Relaxed crystal structures

UFeGa5 (P4/mmm), relaxed in r2SCAN:
{"group": "P4/mmm", "cell": {"a": 4.245, "c": 6.844}, "sites": [["U", "1a", 0, 0, 0], ["Fe", "1b", 0, 0, 0.5], ["Ga", "1c", 0.5, 0.5, 0], ["Ga", "4i", 0, 0.5, 0.3086]]}

UNiGa (P-62m), relaxed in r2SCAN:
{"group": "P-62m", "cell": {"a": 6.742, "c": 3.962}, "sites": [["U", "3g", 0.5713, 0, 0.5], ["Ga", "3f", 0.2344, 0, 0], ["Ni", "1b", 0, 0, 0.5], ["Ni", "2c", "1/3", "2/3", 0]]}

UTa5Ga4 (P4/m), relaxed in r2SCAN:
{"group": "P4/m", "cell": {"a": 7.147, "c": 3.414}, "sites": [["U", "1a", 0, 0, 0], ["Ta", "1c", 0.5, 0.5, 0], ["Ta", "4k", 0.1863, 0.6696, 0.5], ["Ga", "4j", 0.383, 0.8738, 0]]}

U5Ga3N (P63/mcm), relaxed in r2SCAN:
{"group": "P6_3/mcm", "cell": {"a": 8.847, "c": 5.707}, "sites": [["U", "4d", "1/3", "2/3", 0], ["U", "6g", 0.2254, 0, 0.25], ["Ga", "6g", 0.5977, 0, 0.25], ["N", "2b", 0, 0, 0]]}

U5Ga3N (P63/mcm), no spin, relaxed in r2SCAN:
{"group": "P6_3/mcm", "cell": {"a": 8.531, "c": 5.469}, "sites": [["U", "4d", "1/3", "2/3", 0], ["U", "6g", 0.2292, 0, 0.25], ["Ga", "6g", 0.5999, 0, 0.25], ["N", "2b", 0, 0, 0]]}

U2Hf3Ga3 (P63/mcm), relaxed in r2SCAN:
{"group": "P6_3/mcm", "cell": {"a": 8.381, "c": 5.437}, "sites": [["U", "4d", "1/3", "2/3", 0], ["Hf", "6g", 0.2398, 0, 0.25], ["Ga", "6g", 0.6256, 0, 0.25]]}

U3Co2Ga3 (Cmcm), relaxed in r2SCAN:
{"group": "Cmcm", "cell": {"a": 4.378, "b": 9.858, "c": 14.122}, "sites": [["U", "8f", 0, 0.406, 0.1145], ["U", "4c", 0, 0.0937, 0.25], ["Co", "8f", 0, 0.7069, 0.0847], ["Ga", "8f", 0, 0.1157, 0.0396], ["Ga", "4c", 0, 0.7949, 0.25]]}

UCoGa (P-62m), relaxed in PBE:
{"group": "P-62m", "cell": {"a": 6.585, "c": 3.974}, "sites": [["U", "3g", 0.576, 0, 0.5], ["Ga", "3f", 0.2377, 0, 0], ["Co", "1b", 0, 0, 0.5], ["Co", "2c", "1/3", "2/3", 0]]}
